Relaxed surfaces of MgMo3F20 (P21/c)

Miller indices refer to the conventional cell with roughly a = 4.8 Å, b = 7.5 Å, c = 18.8 Å, beta = 98.7°. A slab's termination, or an adsorbate's site, needn't be the most stable one. Unless it was free, the lattice is the bulk crystal's, which may come from another functional.

A (001) slab (40 F, 2 Mg and 6 Mo atoms), relaxed in r2SCAN+rVV10+U:
48
Lattice="4.793 0 0 0 7.4986 0 0 0 32.9528" pbc="T T F"
F 0.506 4.64 7.328
F 4.588 2.639 8.181
F 2.511 4.494 8.469
Mo 0.843 3.912 8.978
F 1.802 2.376 9.383
F 0.108 5.517 9.509
F 2.416 7.184 10.323
F 4.394 3.33 10.422
F 1.788 4.362 10.757
F 4.695 0.551 11.11
F 2.538 1.738 11.9
Mg 3.207 3.725 11.911
Mo 3.178 7.484 11.938
F 3.817 5.733 11.951
F 1.668 6.915 12.773
F 4.614 3.079 13.081
F 2.014 4.104 13.403
F 3.935 0.301 13.552
F 1.466 1.967 14.422
F 4.598 5.122 14.354
Mo 0.748 3.609 14.851
F 3.864 3.059 15.367
F 1.792 4.915 15.598
F 3.792 6.726 16.403
F 1.052 2.977 16.55
F 3.052 1.166 17.355
F 0.981 6.808 17.586
Mo 4.096 7.358 18.102
F 3.378 5.716 18.531
F 0.247 1.373 18.599
F 0.909 4.051 19.4
F 2.831 0.355 19.549
F 0.23 6.829 19.872
F 3.177 3.166 20.179
F 1.028 1.984 21.002
Mo 1.666 3.735 21.014
Mg 1.638 7.474 21.042
F 2.306 5.487 21.052
F 0.15 4.3 21.843
F 3.057 0.613 22.196
F 0.451 7.079 22.531
F 2.429 3.434 22.63
F 4.736 1.768 23.444
F 3.043 6.125 23.57
Mo 4.002 0.163 23.975
F 2.333 0.744 24.484
F 0.256 6.388 24.772
F 4.338 0.891 25.624

A (013) slab (120 F, 6 Mg and 18 Mo atoms), relaxed in r2SCAN+rVV10+U with the first 94 atoms held:
144
Lattice="4.793 0 0 -1.632 28.9446 0 0 0 32.1564" pbc="T T F"
F -0.166 7.603 11.851
F 3.795 2.531 12.008
F 1.475 5.896 12.204
F 2.443 12.542 12.282
F -1.189 22.08 12.277
F 1.39 20.703 12.365
F -0.158 16.056 12.467
F 3.855 10.396 12.613
F -0.642 24.862 12.621
F -0.769 27.468 12.649
F 1.415 23.088 12.671
F 1.508 26.302 12.707
F 2.023 8.199 12.755
F 0.582 18.162 12.946
F 3.369 0.409 13.023
F 0.979 1.846 12.984
F 1.823 15.108 13.317
F -0.072 12.727 13.433
F 3.371 20.069 13.469
F 3.866 6.157 13.618
Mo 0.752 6.905 13.565
Mo 4.092 1.949 13.727
Mo 3.213 11.754 13.719
Mo 2.333 21.558 13.711
Mo 0 26.226 13.719
F 2.559 17.35 13.82
Mo 0.88 16.602 13.873
F 3.054 3.438 13.969
F 1.704 10.78 14.004
F -0.191 8.399 14.121
F 3.056 23.099 14.415
F 1.05 5.345 14.492
F 0.653 21.661 14.454
F -0.391 15.308 14.682
F 3.285 26.149 14.731
F 0.217 0.419 14.767
F 2.57 13.111 14.825
F 0.769 24.984 14.789
F 0.642 27.59 14.817
F 1.79 7.451 14.97
F 0.242 2.804 15.073
F 2.821 1.427 15.161
F 3.982 10.965 15.156
F 0.157 17.612 15.234
F 2.63 20.976 15.429
F 1.798 15.904 15.587
Mg 1.632 0.195 16.078
Mg 3.213 14.668 16.078
F -0.166 13.431 16.57
F 3.795 8.359 16.727
F 1.475 11.724 16.923
F 2.443 18.37 17
F -1.189 27.908 16.995
F 1.39 26.531 17.084
F -0.158 21.884 17.186
F 0.99 1.745 17.34
F 3.855 16.224 17.332
F 3.14 3.186 17.426
F 0.863 4.351 17.367
F 1.415 28.916 17.39
F 2.023 14.027 17.474
F 3.369 6.237 17.741
F 0.979 7.674 17.703
F 0.582 23.99 17.665
F 1.823 20.936 18.036
F -0.072 18.555 18.152
F -1.422 25.897 18.187
F 3.866 11.985 18.336
Mo 0.752 12.733 18.283
Mo 1.632 3.109 18.437
Mo 4.092 7.777 18.446
Mo 3.213 17.582 18.437
Mo 2.333 27.386 18.429
F 2.559 23.178 18.538
Mo 0.88 22.43 18.592
F 3.054 9.266 18.688
F 1.704 16.608 18.723
F -0.191 14.227 18.839
F 3.056 28.927 19.134
F 1.05 11.173 19.21
F 0.653 27.489 19.172
F 0.124 3.033 19.449
F -0.391 21.136 19.401
F 2.401 1.867 19.508
F 2.274 4.473 19.535
F 0.217 6.247 19.485
F 2.57 18.939 19.543
F 1.79 13.279 19.689
F 0.242 8.632 19.791
F 2.821 7.255 19.88
F -0.811 16.793 19.875
F 0.157 23.44 19.952
F 2.63 26.804 20.148
F 1.798 21.732 20.305
F 2.092 25.239 7.161
F -0.042 10.041 7.715
F -0.657 24.787 8.139
F 0.619 12.184 8.172
F 1.698 23.262 8.424
F 1.867 9.102 8.728
Mo 2.474 24.849 8.912
F 2.61 11.379 9.041
Mo 0.925 10.655 9.139
F 1.438 26.349 9.061
F -0.383 9.415 9.964
F -1.319 23.41 9.993
F -1.372 25.806 10.204
F 0.185 11.711 10.456
F 1.259 24.444 10.456
F 1.816 10.052 10.904
Mg 3.244 8.842 11.39
Mg -0.01 23.323 11.387
Mg 1.624 6.039 20.81
Mg 3.223 20.53 20.831
F -0.17 19.272 21.301
F 2.435 24.198 21.456
F 1.476 17.558 21.562
F 0.475 4.73 21.689
F 3.056 3.315 21.867
F 3.079 5.718 22.062
F 1.099 7.577 22.072
F 3.269 8.92 22.113
F 1.006 10.176 22.146
F -0.975 22.083 22.051
F 2.021 19.835 22.206
F -0.143 24.494 22.672
F 0.273 2.759 22.955
F -0.906 17.736 22.998
Mo 0.764 18.51 22.971
Mo 3.12 23.56 23.008
Mo 4.014 4.25 23.151
Mo 1.805 8.924 23.194
F 1.653 22.517 23.299
F -0.196 19.962 23.609
F -0.058 5.822 23.785
F 1.091 16.913 23.823
F 2.345 4.379 23.917
F 2.385 24.917 23.955
F 2.506 7.608 24.233
F 0.283 8.852 24.203
F 2.537 10.204 24.246
F 1.806 19.007 24.397
F -0.883 22.893 24.508
F 4.344 3.744 24.888

A (010) slab (80 F, 4 Mg and 12 Mo atoms), relaxed in r2SCAN+rVV10+U:
96
Lattice="4.793 0 0 -1.632 18.2133 0 0 0 29.3414" pbc="T T F"
F 2.435 8.755 6.554
F 2.21 2.826 6.975
F 3.897 1.293 7.667
F 0.201 7.97 7.671
F 0.907 10.42 7.834
F 1.111 15.301 8.127
Mo 1.716 8.834 8.218
F -0.65 16.859 8.215
F -0.179 3.464 8.443
F 2.548 4.557 8.517
Mo 2.931 2.769 8.646
F 2.448 7.233 8.65
F 1.688 1.255 8.712
F 3.178 9.722 8.839
Mg 0.05 0.207 9.023
F 1.599 17.296 9.337
Mo 0.303 15.873 9.658
F 3.39 15.248 9.849
F 3.935 1.708 9.968
F 1.023 8.918 9.968
F 0.633 14.109 10.045
F 2.007 3.048 10.188
F -0.142 6.468 10.263
F 0.178 11.4 10.433
F -0.62 17.448 10.484
F 2.958 12.614 10.588
F 4.256 4.329 11.232
F 2.275 5.525 11.339
F 1.071 16.009 11.304
F 3.035 7.802 11.429
F 2.744 10.471 11.497
Mo 3.949 6.031 11.911
Mo -0.779 11.927 11.928
F 3.744 0.185 12.049
Mg 1.58 8.983 11.975
F 0.432 7.453 12.404
F 0.132 10.172 12.497
F 0.888 12.459 12.495
F -1.09 13.662 12.479
F 1.278 0.914 13.055
F 0.206 5.243 13.19
F -1.115 16.696 13.259
F 3.005 6.474 13.438
F 3.298 11.569 13.583
Mo 4.559 0.09 13.659
F 2.113 9.064 13.954
F 3.919 1.724 14.13
F 1.464 17.473 14.36
F -0.116 8.367 14.982
F 0.707 10.831 15.212
F -1.099 18.17 15.387
Mo 1.346 9.196 15.683
F 1.718 2.462 15.759
F -0.207 15.581 15.903
F 2.098 7.589 16.082
F 1.787 14.349 16.151
F 2.859 10.021 16.287
F 3.345 1.065 16.845
F 4.101 3.353 16.847
F 2.122 4.555 16.862
F 2.013 16.56 16.938
F 0.531 9.291 17.292
Mo 2.433 2.821 17.414
Mo 0.736 15.138 17.43
Mg 3.161 18.089 17.367
F 1.164 1.365 17.845
F -0.178 16.909 17.912
F -0.509 6.902 18.037
F -0.937 14.632 18.002
F 1.044 13.436 18.109
F 1.378 3.507 18.754
F 3.391 2.293 18.908
F 2.592 8.341 18.857
F 1.438 15.574 19.078
F 3.587 12.154 19.153
F 3.845 5.002 19.296
F 0.722 10.815 19.373
F 2.604 18.025 19.373
F 1.809 6.141 19.492
Mo 3.515 6.766 19.684
F 0.019 8.189 20.005
Mg 1.63 9.314 20.318
F 1.598 0.616 20.502
F 3.268 10.361 20.63
Mo -0.282 11.876 20.695
F -0.765 16.339 20.691
F -0.664 13.664 20.824
F 1.402 12.571 20.898
F 2.563 7.752 21.127
Mo -1.497 17.941 21.124
F -0.47 6.195 21.214
F 4.119 1.313 21.507
F 0.685 10.399 21.675
F 1.782 17.077 21.671
F -1.003 11.932 22.366
F -0.777 17.861 22.788

A (012) slab (80 F, 4 Mg and 12 Mo atoms), relaxed in r2SCAN+rVV10+U with the first 56 atoms held:
96
Lattice="4.793 0 0 -1.632 23.5933 0 0 0 30.0435" pbc="T T F"
Mo 0.88 7.223 11.931
F 2.559 7.967 12.029
F 3.982 1.443 12.061
F 1.415 13.818 12.051
F 2.57 3.612 12.165
F 3.371 10.701 12.228
F -0.642 15.566 12.356
F -0.391 5.793 12.465
F 1.508 16.96 12.728
Mo 2.333 12.111 12.763
F -0.769 18.114 12.905
F 2.163 22.169 13.079
F 1.798 6.196 13.47
F 0.157 7.94 13.466
F 0.653 12.064 13.512
F 1.737 19.886 13.648
Mg 3.213 4.886 13.705
Mo 0 16.683 13.705
F 3.056 13.48 13.761
F 1.475 1.833 13.943
F -0.166 3.577 13.939
F -0.653 21.302 13.898
F 2.63 11.197 14.331
F 0.769 15.252 14.505
Mo 2.46 21.255 14.646
F 3.285 16.406 14.681
F 2.023 3.98 14.944
F 0.642 17.8 15.053
F 3.855 6.161 15.244
F 1.422 22.665 15.181
F 2.443 8.329 15.348
F 3.866 1.806 15.381
F 3.378 19.548 15.359
Mo 0.752 2.55 15.478
F 1.189 20.457 15.947
F 1.05 0.836 16.074
F -1.39 21.823 16.135
F -0.158 11.735 16.233
F -0.191 3.902 16.322
F -0.072 8.281 16.514
Mo 3.213 7.27 16.599
Mg 0 19.066 16.599
F 1.704 6.258 16.684
F 1.823 10.637 16.876
F 1.79 2.804 16.965
F 0.582 13.703 17.124
F 1.39 16.309 17.063
F -1.189 17.676 17.251
Mo 0.88 11.99 17.72
F 3.982 6.21 17.85
F 2.559 12.733 17.817
F 1.415 18.585 17.839
F 2.57 8.379 17.954
F 3.371 15.467 18.017
F -0.642 20.333 18.145
F -0.391 10.559 18.254
F 2.099 17.016 7.071
F 1.709 14.825 7.913
F -0.652 16.374 7.94
Mo 2.479 16.284 8.713
F 1.444 17.729 9.151
F 3.945 1.465 9.48
F 3.477 14.664 9.491
F 2.419 3.553 9.551
F 1.26 15.585 10.138
F 3.426 16.971 10.165
F -0.165 6.973 10.444
Mo 3.238 2.5 10.789
F -0.096 3.591 10.769
Mg -0.008 14.304 10.845
F 1.715 1.5 10.889
F 1.83 5.89 11.065
F 0.581 8.937 11.345
F 1.401 11.581 11.252
F 3.615 12.911 11.472
F 1.516 21.651 18.467
Mo 2.335 16.879 18.554
F -0.752 22.865 18.767
F 0.115 12.689 19.232
F 1.804 11.023 19.265
F 0.656 16.824 19.304
Mg 3.186 9.739 19.533
F 3.06 18.251 19.543
Mo 0.051 21.417 19.523
F 4.205 8.047 19.941
F 2.644 15.975 20.125
F 0.761 19.928 20.283
F 1.67 8.832 20.466
F 3.321 21.136 20.493
F 0.777 22.46 20.817
F 0.929 6.656 21.106
F -0.589 9.968 21.228
Mo 0.32 8.266 21.719
F 3.401 7.892 22.249
F 1.188 9.547 22.686
F 0.656 7.388 23.295

A (011) slab (80 F, 4 Mg and 12 Mo atoms), relaxed in r2SCAN+rVV10+U with the first 44 atoms held:
96
Lattice="4.793 0 0 -1.632 19.6965 0 0 0 29.1815" pbc="T T F"
F 4.151 6.466 11.719
F 2.223 16.323 11.716
F 0.653 2.778 11.795
F 2.97 13.848 12.082
F 2.63 1.709 12.322
F 3.056 4.058 12.449
F 0.158 12.609 12.374
F 1.508 7.689 12.485
F 0.811 18.366 12.453
F 4.024 8.74 12.992
F 0.072 15.994 13.121
Mo 0 7.137 13.337
Mo 1.581 16.985 13.337
F 3.089 17.977 13.553
F 0.769 5.534 13.681
F 3.285 6.585 14.188
F 1.737 10.215 14.224
F 2.35 15.605 14.22
F 4.635 1.665 14.299
F 2.163 12.565 14.351
F 1.823 0.426 14.591
F -0.653 11.496 14.879
F 0.642 7.808 14.954
F 0.938 17.647 14.958
Mo 2.46 11.231 15.58
F 0.582 3.284 15.729
Mo 0.88 1.471 15.795
F 3.378 9.389 15.759
F 2.77 19.643 15.885
F 2.559 2.153 16.107
F -0.157 15.424 16.134
F 1.39 5.793 16.436
F 1.422 12.421 16.506
F 1.189 10.085 16.589
F 2.995 17.092 16.643
Mg 0 8.564 16.804
Mg 1.581 18.413 16.804
F 1.798 0.037 16.964
F 3.604 7.044 17.018
F 3.371 4.707 17.101
F 3.403 11.336 17.171
F 0.157 1.705 17.473
F 2.234 14.976 17.5
F 0.391 17.182 17.722
F -1.171 16.577 6.853
F -0.673 18.833 7.015
F 1.75 7.123 7.229
F 2.158 9.469 7.162
F -0.606 8.553 7.78
F 1.378 17.99 7.777
F 0.603 15.71 8.125
Mo -0.328 17.473 8.196
Mo 2.518 8.231 8.468
F 3.499 6.426 8.68
F 3.171 16.42 9.19
F -0.059 12.584 9.284
F -1.044 18.735 9.306
F 1.493 9.457 9.357
F 1.383 2.984 9.496
F 1.284 7.107 9.581
F 2.794 13.906 9.667
Mg 1.589 15.4 9.823
Mg -0.005 5.707 9.899
F 0.612 17.175 9.929
F 3.618 4.175 10.097
F 3.459 8.38 10.071
F 3.333 1.832 10.152
F 2.249 11.91 10.846
F 0.213 14.431 10.776
F 1.418 4.888 10.931
F -0.468 10.936 10.931
Mo -0.906 12.728 10.901
Mo 2.33 3.044 11.092
F 1.416 7.722 17.844
Mo -0.88 15.664 17.81
F -0.578 13.852 17.879
Mo 2.337 5.899 18.027
F 2.18 19.226 18.632
F 0.662 5.61 18.733
F -0.573 9.316 18.661
F 2.964 16.693 19.027
F 2.432 1.677 19.129
F 2.658 4.574 19.272
F 1.592 10.486 19.338
F 0.158 15.466 19.314
F 3.062 6.92 19.376
F 0.015 19.011 19.943
F -0.677 11.575 19.964
Mo 3.118 0.366 20.174
F 4.648 1.347 20.339
Mo 0.124 9.975 20.283
F 0.827 8.328 20.6
F 3.396 9.433 21.141
F 2.272 18.76 21.182
F 2.386 1.104 21.66
F 0.851 10.611 21.819

A (012) slab (80 F, 4 Mg and 12 Mo atoms), relaxed in r2SCAN+rVV10+U with the first 61 atoms held:
96
Lattice="4.793 0 0 -1.632 23.5933 0 0 0 31.0326" pbc="T T F"
Mo 0.88 7.223 11.931
F 2.559 7.967 12.029
F 1.415 13.818 12.051
F 3.371 10.701 12.228
F -0.642 15.566 12.356
F -0.391 5.793 12.465
F 1.508 16.96 12.728
Mo 2.333 12.111 12.763
F -0.769 18.114 12.905
F 2.163 22.169 13.079
F 1.798 6.196 13.47
F 0.157 7.94 13.466
F 0.653 12.064 13.512
F 1.737 19.886 13.648
Mg 3.213 4.886 13.705
Mo 0 16.683 13.705
F 3.056 13.48 13.761
F 1.475 1.833 13.943
F -0.166 3.577 13.939
F -0.653 21.302 13.898
F 2.63 11.197 14.331
F 0.769 15.252 14.505
Mo 2.46 21.255 14.646
F 3.285 16.406 14.681
F 2.023 3.98 14.944
F 0.642 17.8 15.053
F 3.855 6.161 15.244
F 1.422 22.665 15.181
F 2.443 8.329 15.348
F 3.866 1.806 15.381
F 3.378 19.548 15.359
Mo 0.752 2.55 15.478
F 1.189 20.457 15.947
F 1.05 0.836 16.074
F -1.39 21.823 16.135
F -0.158 11.735 16.233
F -0.191 3.902 16.322
F -0.072 8.281 16.514
Mo 3.213 7.27 16.599
Mg 0 19.066 16.599
F 1.704 6.258 16.684
F 1.823 10.637 16.876
F 1.79 2.804 16.965
F 0.582 13.703 17.124
F 1.39 16.309 17.063
F -1.189 17.676 17.251
Mo 0.88 11.99 17.72
F 3.982 6.21 17.85
F 2.559 12.733 17.817
F 1.415 18.585 17.839
F 2.57 8.379 17.954
F 3.371 15.467 18.017
F -0.642 20.333 18.145
F -0.391 10.559 18.254
F 1.508 21.727 18.517
Mo 2.333 16.877 18.552
F -0.769 22.88 18.693
F 1.798 10.963 19.259
F 0.157 12.706 19.255
F 0.653 16.83 19.3
F 3.056 18.246 19.55
F 2.101 17.001 7.064
F 1.703 14.816 7.917
F -0.65 16.365 7.936
Mo 2.481 16.276 8.706
F 1.448 17.721 9.143
F 3.478 14.653 9.485
F 1.265 15.581 10.141
F 3.429 16.961 10.16
F -0.138 6.963 10.434
Mg -0.007 14.303 10.838
F 1.828 5.849 11.115
F 0.579 8.934 11.343
F 1.401 11.579 11.254
F 3.616 12.911 11.476
Mg 3.222 9.678 19.531
Mo 0.01 21.458 19.513
F 1.478 6.624 19.664
F -0.17 8.354 19.747
F 2.635 15.965 20.128
F 0.732 19.975 20.282
F 3.273 21.183 20.473
F 2.021 8.729 20.745
F 0.683 22.509 20.829
F 2.437 13.152 20.868
F 3.821 10.96 21.036
F 3.888 6.514 21.108
Mo 0.765 7.278 21.233
F 1.092 5.545 21.753
F -0.195 8.576 22.146
F -0.14 13.205 22.12
F 1.656 11.142 22.347
Mo 3.123 12.221 22.262
F 1.807 7.484 22.729
F 2.389 13.366 23.458
F 3.913 11.275 23.606

A (010) slab (120 F, 6 Mg and 18 Mo atoms), relaxed in r2SCAN+rVV10+U with the first 56 atoms held:
144
Lattice="4.793 0 0 -1.632 18.2133 0 0 0 36.84" pbc="T T F"
F 0.158 5.427 13.989
F 2.97 6.684 14.191
F 0.642 0.005 14.547
F 3.318 11.615 14.553
F 1.737 2.509 14.789
F 2.223 9.112 14.794
F -0.242 15.79 15.151
F 1.739 14.533 15.352
F 2.163 4.633 15.8
F 3.378 1.16 15.894
F 4.14 3.443 15.881
F 0.072 8.272 15.968
F 1.972 16.726 16.165
F 0.811 10.72 16.254
Mo 2.46 2.931 16.429
Mg 0 0 16.545
Mo 1.581 9.107 16.545
Mo 0.701 15.282 16.662
F 2.35 7.494 16.837
F 1.189 1.488 16.926
F 3.089 9.941 17.123
F -0.979 14.77 17.209
F -0.217 17.053 17.197
F 0.998 13.58 17.291
F 1.422 3.68 17.739
F 3.403 2.423 17.94
F 0.938 9.102 18.296
F 1.424 15.704 18.302
F -0.157 6.598 18.538
F 2.519 18.208 18.544
F 0.191 11.53 18.9
F 3.003 12.786 19.102
F 4.211 4.474 19.55
F 2.234 5.663 19.631
F 2.995 7.947 19.643
F 1.508 0.835 19.717
F 2.77 10.594 19.914
F -0.863 16.6 20.003
Mo 3.913 6.176 20.178
Mo 0 0 20.295
Mg 1.581 9.107 20.295
Mo -0.752 12.038 20.411
F 4.024 1.613 20.586
F 0.391 7.619 20.675
F 0.166 10.267 20.946
F 1.653 17.379 20.872
F 0.927 12.55 20.959
F -1.05 13.74 21.04
F 0.158 5.427 21.488
F 2.97 6.684 21.689
F 0.642 0.005 22.046
F 3.318 11.615 22.051
F 1.737 2.509 22.287
F 2.223 9.112 22.293
F -0.242 15.79 22.649
F 1.739 14.533 22.851
F 2.549 3.608 6.401
F 1.561 16.483 6.924
F 4.35 2.254 7.07
F -0.218 17.968 7.323
F 2.393 8.655 7.4
F 3.036 5.49 7.651
F 0.294 4.409 7.909
Mo 3.39 3.72 8.015
F 2.124 2.258 8.317
Mg 0.487 1.136 8.429
F 0.128 7.97 8.53
Mo 0.743 16.723 8.536
F 2.032 18.187 8.518
F 0.862 10.407 8.571
F 1.088 14.923 8.557
F -0.96 16.055 8.612
Mo 1.652 8.835 9.045
F 4.357 2.632 9.374
F 2.616 4.234 9.573
F 2.32 7.239 9.585
F 3.127 9.73 9.631
F -0.191 18.107 9.655
F 1.492 16.528 10.185
F 0.962 9.067 10.786
F -0.163 6.588 11.033
F 4.021 0.621 11.184
F 0.191 11.584 11.387
F 2.987 12.81 11.605
F 4.232 4.471 12.04
F 2.24 5.645 12.137
F 3.005 7.941 12.159
F -0.921 16.963 12.247
F 1.503 1.168 12.337
F 2.767 10.61 12.403
Mo 3.916 6.173 12.685
Mo 4.756 0.311 12.817
Mg 1.576 9.115 12.77
Mo -0.76 12.048 12.911
F 0.402 7.61 13.167
F 1.64 17.611 13.347
F 4.088 1.895 13.394
F 0.158 10.27 13.415
F 0.917 12.547 13.478
F -1.057 13.744 13.547
F 2.156 4.637 23.293
F 3.371 1.164 23.425
F 4.129 3.441 23.362
F 0.876 11.001 23.446
F 0.059 8.504 23.493
F 1.982 16.717 23.673
Mo 2.452 2.941 23.929
Mo 1.544 9.418 24.023
Mg 4.789 0.008 24.07
Mo 0.703 15.28 24.156
F 1.186 1.503 24.437
F 3.083 10.275 24.503
F 2.291 7.856 24.593
F -0.973 14.752 24.703
F -0.208 17.047 24.681
F 1.02 13.577 24.8
F 1.406 3.703 25.235
F 3.404 2.478 25.453
F 0.808 9.728 25.656
F 1.417 15.695 25.807
F 2.542 18.174 26.054
F -0.089 7.421 26.655
F 1.547 0.624 27.209
F 3.021 9 27.185
F -0.597 13.34 27.267
F -0.892 16.346 27.255
F 1.145 11.738 27.466
Mo -1.56 17.942 27.795
F 2.252 6.949 28.228
F 4.074 1.3 28.269
F -0.493 5.816 28.283
Mo 3.956 7.617 28.304
F 0.452 9.08 28.322
F 1.708 17.077 28.31
Mg 2.068 10.243 28.411
F 3.704 11.364 28.523
Mo 0.178 12.827 28.825
F 1.874 13.516 28.931
F -0.177 14.596 29.189
F -0.819 17.762 29.44
F 2.995 8.861 29.517
F 1.137 11.36 29.77
F -0.02 7.376 29.916
F -0.664 12.714 30.439
